Relaxed structures from a DFT study of one Ta atom on free-standing monolayer 1T-HfS2 with one S vacancy in the upper face

They can include metastable forms and reference structures, such as a clean host or a free molecule. Learned potentials proposed many of the starting structures, and made any amorphous part.

A slab (Hf16S31Ta, net moment 3 μB), relaxed in r2SCAN+rVV10:
48
Lattice="14.5334 0 0 -7.2667 12.5863 0 0 0 17" pbc="T T F"
S -0.002 2.188 6.645
S 3.737 2.158 7.029
S 10.793 2.158 7.03
S -5.48 11.446 7.009
S 5.476 11.447 7.01
S -1.857 5.255 7.096
S 1.852 5.255 7.096
S 7.264 8.26 7.123
S -1.816 11.524 7.14
S 1.813 11.525 7.14
S 7.265 2.078 7.179
S 5.469 5.228 7.192
S 9.059 5.228 7.192
S -3.662 8.335 7.171
S 3.658 8.335 7.171
S -0.002 8.377 7.159
Hf 1.73 1.081 8.141
Hf 12.801 1.082 8.143
Hf -0.002 4.073 8.401
Hf 7.264 10.31 8.376
Hf 3.602 4.135 8.545
Hf 10.926 4.136 8.545
Hf -3.634 10.479 8.544
Hf 3.631 10.48 8.544
Hf 5.417 1.039 8.59
Hf 9.114 1.039 8.59
Hf 7.264 4.151 8.649
Hf -1.797 7.291 8.573
Hf 1.793 7.291 8.573
Hf -0.002 10.48 8.6
Hf 5.405 7.266 8.662
Hf 9.124 7.266 8.662
S 3.429 0.034 9.863
S 11.1 0.035 9.864
S 1.793 3.017 9.934
S 12.735 3.019 9.935
S 5.412 3.104 10.048
S 9.117 3.104 10.048
S -3.602 6.245 10.048
S -0.002 6.159 9.965
S 3.598 6.245 10.048
S -1.843 9.43 9.999
S 1.839 9.43 10
S 5.511 9.491 9.972
S 9.019 9.492 9.972
S -0.002 12.576 10.017
S 7.264 6.262 10.085
Ta -0.004 1.505 10.355

A slab (Hf16S31Ta, net moment 3 μB), relaxed in r2SCAN+rVV10:
48
Lattice="14.5334 0 0 -7.2667 12.5863 0 0 0 17" pbc="T T F"
Ta 5.411 9.371 6.609
S 7.37 8.214 7.247
S 3.786 2.19 7.304
S 10.775 2.154 7.317
S 5.487 11.614 7.322
S 5.468 5.261 7.44
S 3.478 8.302 7.363
S 1.823 11.52 7.424
S 0.011 2.031 7.489
S 7.286 2.119 7.466
S -1.827 5.241 7.473
S 1.813 5.243 7.472
S 9.093 5.22 7.456
S -3.631 8.391 7.453
S -0.016 8.372 7.46
S -1.822 11.538 7.463
S -5.569 11.569 7.54
Hf 2.093 1.22 8.624
Hf 12.473 1.167 8.633
Hf 7.199 10.19 8.71
Hf 5.438 7.404 8.84
Hf 3.715 10.443 8.827
Hf 5.535 1.048 8.904
Hf 9.037 1.008 8.899
Hf 0.012 4.204 8.888
Hf 7.271 4.227 8.94
Hf 3.687 4.309 8.928
Hf 10.859 4.266 8.94
Hf 9.063 7.331 8.927
Hf -1.828 7.357 8.893
Hf -3.638 10.479 8.897
Hf 0.03 10.463 8.871
Hf 1.81 7.355 8.966
S 10.986 0.019 10.246
S 3.573 0.051 10.251
S 12.699 3.04 10.25
S 1.836 3.073 10.26
S 9.088 3.125 10.336
S 5.451 3.15 10.337
S 7.243 6.307 10.342
S 9.03 9.449 10.293
S -1.832 9.45 10.329
S 1.829 9.469 10.328
S -0.018 6.27 10.351
S 3.641 6.314 10.376
S 10.888 6.303 10.375
S 5.479 9.48 10.391
S 0.011 12.563 10.366

A slab (Hf16S31Ta, net moment 3 μB), relaxed in r2SCAN+rVV10:
48
Lattice="14.5334 0 0 -7.2667 12.5863 0 0 0 17" pbc="T T F"
Ta 14.531 0.001 6.686
S -0.002 2.283 7.215
S -5.294 11.447 7.216
S 5.289 11.447 7.215
S 3.674 2.124 7.288
S 10.856 2.123 7.29
S 7.264 8.343 7.288
S 7.265 2.104 7.42
S 5.453 5.243 7.419
S 9.077 5.242 7.42
S -1.831 5.275 7.413
S 1.826 5.275 7.412
S -3.615 8.367 7.412
S -0.002 8.392 7.443
S 3.611 8.367 7.412
S -1.787 11.534 7.412
S 1.783 11.534 7.413
Hf 1.903 1.102 8.601
Hf 12.628 1.1 8.604
Hf 7.263 10.388 8.601
Hf 5.464 1.035 8.85
Hf 5.427 7.337 8.85
Hf 9.102 7.337 8.85
Hf 9.066 1.035 8.851
Hf -0.002 4.207 8.854
Hf 3.626 4.218 8.85
Hf 7.265 4.197 8.878
Hf 10.903 4.218 8.851
Hf -1.82 7.343 8.875
Hf 1.815 7.343 8.875
Hf -3.627 10.485 8.853
Hf -0.002 10.491 8.875
Hf 3.623 10.485 8.854
S 3.54 0.035 10.21
S 10.988 0.034 10.212
S 1.798 3.053 10.211
S 12.731 3.053 10.212
S 5.522 9.502 10.212
S 9.007 9.503 10.21
S 7.264 0.013 10.314
S 5.431 3.138 10.279
S 9.098 3.138 10.279
S -0.002 6.268 10.31
S 3.641 6.288 10.314
S 7.265 6.314 10.278
S 10.888 6.289 10.314
S -1.842 9.454 10.31
S 1.838 9.454 10.31

A slab (Hf16S31Ta, net moment 3 μB), relaxed in r2SCAN+rVV10:
48
Lattice="14.5334 0 0 -7.2667 12.5863 0 0 0 17" pbc="T T F"
S 5.41 11.027 6.708
S 10.649 2.364 6.964
S -5.384 11.419 7.01
S 3.767 2.204 7.215
S -1.75 11.582 7.23
S 1.871 11.598 7.234
S -0.036 2.171 7.277
S 7.258 2.156 7.297
S -1.83 5.292 7.273
S 8.996 5.287 7.349
S -3.636 8.34 7.262
S 3.632 8.274 7.302
S 7.236 8.312 7.282
S 0.038 8.383 7.311
Hf 12.468 0.756 7.365
S 5.367 5.213 7.432
S 1.813 5.255 7.392
Hf 1.934 0.914 8.324
Hf 7.242 10.549 8.459
Hf 9.112 1.154 8.633
Hf 3.665 10.406 8.567
Hf -3.596 10.469 8.594
Hf 5.469 1.06 8.746
Hf 10.922 4.264 8.721
Hf -1.817 7.384 8.732
Hf 0.043 10.524 8.663
Hf 7.236 4.226 8.814
Hf -0.091 4.275 8.805
Hf 1.792 7.302 8.816
Hf 5.423 7.3 8.809
Hf 9.046 7.368 8.759
Hf 3.514 4.088 8.863
S 11.509 0.212 9.586
Ta -0.61 1.413 9.617
S -5.521 9.594 10.016
S -3.712 12.56 10.014
S 7.37 0.029 10.112
S 1.58 2.807 10.062
S -1.811 9.511 10.104
S 1.901 9.538 10.109
S 5.511 9.599 10.056
S 5.417 3.09 10.248
S 9.107 3.107 10.163
S -3.643 6.357 10.172
S -1.928 3.358 10.292
S 3.61 6.276 10.267
S 7.266 6.317 10.255
S -0.031 6.357 10.265

A slab (Hf16S31Ta, net moment 3 μB), relaxed in r2SCAN+rVV10:
48
Lattice="14.5334 0 0 -7.2667 12.5863 0 0 0 17" pbc="T T F"
Hf 11.114 0.235 6.771
S 10.487 2.525 6.834
S 0.121 2.125 6.968
S 5.743 11.389 7.048
S 3.674 2.131 7.203
S 7.122 2.209 7.187
S -1.801 5.276 7.191
S 1.9 5.264 7.189
S 3.722 8.336 7.18
S 0.037 8.403 7.237
S -5.29 11.463 7.236
S 1.802 11.521 7.152
S 5.486 5.274 7.296
S 9.038 5.378 7.314
S -3.611 8.397 7.332
S 7.339 8.399 7.318
S -1.784 11.556 7.29
Ta 13.318 0.924 8.508
Hf 1.857 1.039 8.546
Hf 0.027 4.191 8.539
Hf 8.912 1.235 8.551
Hf 10.882 4.231 8.61
Hf 3.716 10.334 8.62
Hf 5.423 1.065 8.73
Hf 3.643 4.192 8.704
Hf 1.832 7.325 8.658
Hf -1.762 7.354 8.688
Hf 5.517 7.357 8.749
Hf 0.062 10.513 8.701
Hf 7.385 10.53 8.676
Hf 7.248 4.254 8.762
Hf 9.137 7.379 8.819
Hf -3.566 10.504 8.761
S 11.11 0.151 9.36
S 12.812 2.92 9.843
S 1.786 3.087 10.045
S 3.592 0.048 10.136
S 7.301 0.053 10.098
S 9.136 3.157 10.123
S 0.056 6.221 10.065
S -3.552 6.253 10.15
S 3.634 6.302 10.127
S 1.92 9.449 10.1
S 5.511 9.484 10.133
S 5.445 3.172 10.171
S 7.286 6.317 10.222
S -1.717 9.427 10.152
S -5.423 9.53 10.229

A slab (Hf16S31Ta, net moment 3 μB), relaxed in r2SCAN+rVV10:
48
Lattice="14.5334 0 0 -7.2667 12.5863 0 0 0 17" pbc="T T F"
S 0.272 2.609 6.276
S 10.166 2.302 7.037
S -1.842 5.282 7.241
S 2.104 5.292 7.368
S 0.065 8.469 7.447
S 5.635 11.491 7.388
S 8.992 5.299 7.497
S 7.297 8.297 7.467
S -3.666 8.485 7.509
S 7.07 2.163 7.638
S 5.524 5.29 7.627
S 3.694 8.475 7.625
S 3.704 2.12 7.742
S -1.822 11.641 7.65
S 1.992 11.621 7.694
Ta -0.154 0.951 7.759
S -5.51 11.833 7.765
Hf 11.497 0.708 8.224
Hf 0.14 4.042 8.343
Hf 10.921 4.058 8.594
Hf -1.769 7.288 8.757
Hf 7.317 10.268 8.783
Hf 1.766 7.258 8.86
Hf 9.221 7.284 8.998
Hf -0.044 10.506 8.98
Hf 7.316 4.222 9.107
Hf 3.729 4.262 9.087
Hf 5.462 7.317 9.063
Hf -3.604 10.555 9.055
Hf 8.783 1.16 9.187
Hf 5.551 1.133 9.29
S 12.961 2.389 9.257
Hf 3.509 10.328 9.292
Hf 2.166 1.241 9.369
S -0.029 6.095 10.107
S -3.508 6.136 10.225
S -1.803 9.343 10.342
S 9.274 3.247 10.412
S 1.715 3.386 10.386
S 9.054 9.446 10.38
S 5.606 9.544 10.442
S 3.616 6.384 10.454
S 7.332 6.355 10.481
S 1.719 9.298 10.497
S 3.558 12.571 10.456
S 5.463 3.259 10.631
S -0.047 12.414 10.603
S -3.563 12.461 10.724

A slab (Hf16S31Ta, net moment 3 μB), relaxed in r2SCAN+rVV10:
48
Lattice="14.5334 0 0 -7.2667 12.5863 0 0 0 17" pbc="T T F"
S -0.108 2.21 6.92
S 3.867 2.233 6.892
S 7.266 8.12 6.891
S 5.299 11.574 6.92
S 7.335 2.083 7.146
S 5.489 5.221 7.086
S 9.129 5.192 7.145
S -1.87 5.279 7.133
S 1.837 5.267 7.08
S -3.604 8.412 7.15
S 3.624 8.361 7.08
S -1.821 11.501 7.15
S 1.76 11.566 7.133
S 10.928 2.082 7.166
S -0.037 8.412 7.152
S -5.491 11.561 7.337
Hf 1.883 1.367 8.048
Hf 7.025 10.272 8.048
Hf 5.445 1.046 8.511
Hf 12.776 1.015 8.498
Hf 3.698 4.231 8.531
Hf -0.017 4.266 8.485
Hf 5.451 7.269 8.531
Hf 9.083 7.348 8.511
Hf 1.802 7.351 8.506
Hf 3.564 10.469 8.485
Hf 9.099 1.044 8.623
Hf 7.31 4.171 8.579
Hf 10.913 4.184 8.623
Hf -1.848 7.358 8.604
Hf -0.029 10.507 8.604
Hf -3.61 10.475 8.686
S 1.799 3.064 9.842
S 5.512 9.496 9.842
Ta -5.997 11.853 9.849
S 3.531 0.166 9.895
S 8.888 9.446 9.895
S 7.254 0.012 10.036
S -1.717 3.066 9.96
S 5.447 3.15 9.981
S 0.024 6.273 9.981
S 3.636 6.292 9.983
S 7.262 6.293 9.981
S 10.883 6.298 10.036
S 1.846 9.428 9.981
S 3.753 12.54 9.96
S 9.095 3.139 10.061
S -1.818 9.44 10.109

A slab (Hf16S31Ta, net moment 3 μB), relaxed in r2SCAN+rVV10:
48
Lattice="14.5334 0 0 -7.2667 12.5863 0 0 0 17" pbc="T T F"
S 0.064 2.12 6.459
S 3.931 2.263 6.573
S -1.831 5.231 6.742
S -5.453 11.272 6.706
S 2 5.332 6.773
S -3.65 8.282 6.835
S -1.721 11.448 6.755
S 7.308 2.213 6.864
S 9.053 5.266 6.947
S 0.082 8.386 6.852
S 5.569 5.317 7.044
S 10.789 2.008 7.134
S 7.23 8.452 7.061
S 1.99 11.445 7.124
S 3.769 8.582 7.172
Hf 2.27 0.882 7.695
Hf 0.115 4.414 8.03
Hf 5.569 0.984 8.174
Hf 10.91 4.274 8.222
Hf -1.751 7.369 8.24
Hf -3.519 10.421 8.158
Hf 3.697 4.115 8.266
Hf 1.906 7.379 8.331
Hf 0.012 10.461 8.35
S 5.555 12.19 8.274
Hf 8.772 0.918 8.422
Hf 9.124 7.311 8.431
Hf 7.279 4.138 8.493
Hf 7.419 10.431 8.476
Ta -0.294 1.513 8.589
Hf 5.467 7.323 8.603
Hf 3.572 10.521 8.907
Hf 11.451 1.348 9.413
S 1.716 2.845 9.375
S -3.695 12.562 9.525
S 0.046 6.238 9.687
S -1.839 9.381 9.72
S 5.426 3.055 9.768
S -1.607 3.3 9.772
S 3.601 6.181 9.826
S -3.547 6.278 9.758
S -5.341 9.5 9.832
S 9.273 3.062 9.862
S 7.378 6.257 9.928
S -0.268 12.467 9.875
S 1.682 9.286 9.95
S 5.607 9.41 10.037
S 2.867 12.282 10.541

A slab (Hf16S31Ta, net moment 3 μB), relaxed in r2SCAN+rVV10:
48
Lattice="14.5334 0 0 -7.2667 12.5863 0 0 0 17" pbc="T T F"
S 5.367 11.469 6.645
S 0.088 2.096 7.012
S 10.791 2.136 7.03
S 7.262 8.246 7.031
S -5.389 11.584 7.01
S 3.74 2.139 7.126
S -1.811 5.229 7.14
S 3.639 8.329 7.097
S -3.625 8.372 7.14
S 1.783 11.541 7.094
S 7.264 2.101 7.192
S 1.874 5.225 7.173
S 5.468 5.209 7.194
S 9.095 5.231 7.179
S 0.008 8.374 7.159
S -1.787 11.566 7.172
Hf 12.726 0.933 8.144
Hf 7.191 10.524 8.144
Hf 1.965 1.114 8.378
Hf 3.734 10.527 8.399
Hf 9.145 1.031 8.544
Hf 0 4.177 8.546
Hf 5.482 7.372 8.546
Hf -3.629 10.469 8.544
Hf 7.301 4.194 8.65
Hf 10.919 4.15 8.59
Hf -1.815 7.324 8.6
Hf 1.843 7.363 8.573
Hf 9.07 7.351 8.59
Hf 0.051 10.472 8.573
Hf 5.533 1.027 8.665
Hf 3.671 4.247 8.666
S 11.016 0.022 9.934
S 12.782 2.933 9.865
S 5.544 9.5 9.935
S 8.948 9.573 9.864
S 3.552 0.005 9.974
S 1.798 3.043 9.975
S 9.132 3.113 10.048
S 0.016 6.254 10.001
S 3.654 6.323 10.05
S 7.281 6.321 10.049
S 10.904 6.275 10.018
S -1.825 9.442 10
S 1.927 9.484 9.965
S 0.054 12.558 10.048
S 5.473 3.138 10.086
Ta 5.958 11.811 10.355

A slab (Hf16S31Ta, net moment 3 μB), relaxed in r2SCAN+rVV10:
48
Lattice="14.5334 0 0 -7.2667 12.5863 0 0 0 17" pbc="T T F"
S 3.862 2.233 6.891
S 10.66 2.235 6.891
S -5.411 11.39 6.92
S 5.401 11.389 6.92
S 7.262 2.144 7.086
S -1.787 5.26 7.15
S 5.467 5.311 7.146
S 9.056 5.312 7.145
S -3.633 8.328 7.132
S 3.625 8.328 7.134
S -1.791 11.545 7.079
S 1.783 11.546 7.08
S 1.778 5.26 7.152
S -0.003 8.349 7.152
S 7.262 8.424 7.166
S -0.005 2.051 7.337
Hf 12.402 0.949 8.047
Hf 2.119 0.95 8.05
Hf 5.507 1.084 8.531
Hf 9.014 1.088 8.532
Hf 3.625 4.192 8.511
Hf 10.901 4.193 8.51
Hf -3.586 10.439 8.485
Hf 3.577 10.439 8.485
Hf -0.003 10.471 8.503
Hf 7.261 10.559 8.497
Hf 7.262 4.244 8.58
Hf -1.826 7.31 8.603
Hf 1.813 7.307 8.608
Hf 5.449 7.359 8.623
Hf 9.074 7.357 8.623
Hf -0.006 4.224 8.686
S 3.551 0.026 9.843
S 10.976 0.027 9.842
Ta -0.008 1.465 9.849
S 1.903 2.973 9.895
S 12.618 2.975 9.894
S 7.262 0.003 9.983
S 5.447 3.143 9.981
S 9.076 3.144 9.982
S 3.633 6.277 10.036
S 10.892 6.277 10.036
S -1.826 9.472 9.98
S 1.816 9.472 9.982
S -5.474 9.569 9.959
S 5.466 9.567 9.961
S -0.005 6.292 10.109
S 7.263 6.309 10.061
